Relaxed surfaces of SbInSe3 (P21/m)

Miller indices refer to the conventional cell with roughly a = 6.9 Å, b = 4.0 Å, c = 9.8 Å, beta = 90.9°. A slab's termination, or an adsorbate's site, needn't be the most stable one. Unless it was free, the lattice is the bulk crystal's, which may come from another functional.

A (100) slab (4 In, 4 Sb and 12 Se atoms), relaxed in r2SCAN+rVV10:
20
Lattice="3.99 0 0 0 9.8642 0 0 0 27.0317" pbc="T T F"
Se 2.992 1.618 7.221
Se 0.997 4.943 8.292
In 0.997 0.35 8.543
Sb 2.992 3.417 9.334
Se 2.992 8.45 9.325
Sb 0.997 6.486 10.7
Se 0.997 1.691 10.858
Se 2.992 5.093 11.841
In 2.992 9.805 11.789
Se 0.997 8.375 12.914
Se 2.992 1.605 14.118
In 0.997 0.175 15.243
Se 0.997 4.887 15.19
Se 2.992 8.289 16.174
Sb 2.992 3.494 16.331
Se 0.997 1.53 17.707
Sb 0.997 6.564 17.698
In 2.992 9.63 18.489
Se 2.992 5.038 18.74
Se 0.997 8.363 19.811

A (101) slab (6 In, 6 Sb and 18 Se atoms), relaxed in r2SCAN+rVV10:
30
Lattice="3.99 0 0 0 12.0981 0 0 0 30.307" pbc="T T F"
Se 2.992 6.795 7.254
Se 0.997 3.316 7.938
In 2.992 8.795 8.872
Se 2.992 11.404 8.895
Sb 0.997 5.765 9.055
Sb 2.992 2.605 9.753
Se 0.997 8.405 10.536
In 0.997 11.216 10.791
Se 2.992 4.867 10.956
Se 0.997 1.601 11.816
Se 2.992 10.578 12.727
In 2.992 0.967 13.816
Se 0.997 7.049 13.771
Se 2.992 3.558 14.711
Sb 0.997 9.633 14.744
Se 0.997 0.403 15.596
Sb 2.992 6.426 15.563
In 0.997 2.993 16.491
Se 2.992 9.01 16.536
Se 0.997 5.481 17.58
Se 2.992 2.359 18.491
Se 0.997 11.192 19.351
In 2.992 4.843 19.516
Se 2.992 7.654 19.771
Sb 0.997 1.356 20.554
Sb 2.992 10.294 21.252
Se 0.997 4.655 21.412
In 0.997 7.264 21.435
Se 2.992 0.644 22.369
Se 0.997 9.264 23.053

A (10-1) slab (6 In, 6 Sb and 18 Se atoms), relaxed in r2SCAN+rVV10:
30
Lattice="3.99 0 0 0 11.9074 0 0 0 28.6994" pbc="T T F"
Se 2.992 11.195 7.165
Se 2.992 2.984 7.298
Sb 0.997 8.447 7.28
Se 2.992 6.732 7.396
In 0.997 1.126 7.572
Se 0.997 8.974 9.877
In 2.992 10.832 9.895
Sb 2.992 3.14 10.027
Se 0.997 0.887 10.236
Se 0.997 5.016 10.154
Se 2.992 10.858 12.692
Sb 0.997 4.785 12.921
Se 2.992 7.171 12.875
Se 2.992 3 13.068
In 0.997 9.103 13.12
Se 0.997 1.243 15.632
In 2.992 7.048 15.579
Se 0.997 8.98 15.824
Sb 2.992 11.366 15.778
Se 0.997 5.293 16.007
Se 2.992 3.356 18.463
Se 2.992 11.135 18.545
Sb 0.997 1.104 18.672
In 0.997 5.319 18.804
Se 2.992 7.177 18.822
In 2.992 3.118 21.128
Se 0.997 9.419 21.303
Se 0.997 1.259 21.401
Sb 2.992 7.704 21.419
Se 0.997 4.956 21.535

A (20-1) slab (8 In, 8 Sb and 24 Se atoms), relaxed in r2SCAN+rVV10:
40
Lattice="3.99 0 0 0 20.7702 0 0 0 27.2962" pbc="T T F"
Se 0.997 5.283 7.156
Sb 2.992 3.372 7.639
Se 0.997 1.281 7.933
Se 2.992 11.502 7.995
In 0.997 10.048 8.936
In 2.992 20.454 9.06
Se 2.992 8.009 9.254
Se 0.997 18.681 9.352
Sb 0.997 5.882 9.759
Se 2.992 3.963 10.21
Se 0.997 14.492 10.163
Sb 2.992 12.719 10.724
Se 0.997 10.547 11.545
Se 2.992 0.421 11.641
In 2.992 8.616 12.021
In 0.997 19.334 12.018
Se 2.992 17.43 12.528
Se 0.997 6.894 12.631
Sb 0.997 15.199 12.92
Se 2.992 13.413 13.473
Se 0.997 3.074 13.823
Sb 2.992 1.288 14.376
Se 2.992 9.593 14.665
Se 0.997 19.827 14.768
In 0.997 7.871 15.275
In 2.992 17.923 15.279
Se 0.997 16.066 15.656
Se 2.992 5.94 15.751
Sb 0.997 3.768 16.572
Se 2.992 1.995 17.133
Se 0.997 12.524 17.086
Sb 2.992 10.605 17.537
Se 2.992 18.576 17.944
Se 0.997 8.477 18.042
In 0.997 16.803 18.236
In 2.992 6.439 18.36
Se 0.997 4.985 19.301
Se 2.992 15.206 19.364
Sb 0.997 13.115 19.657
Se 2.992 11.204 20.14
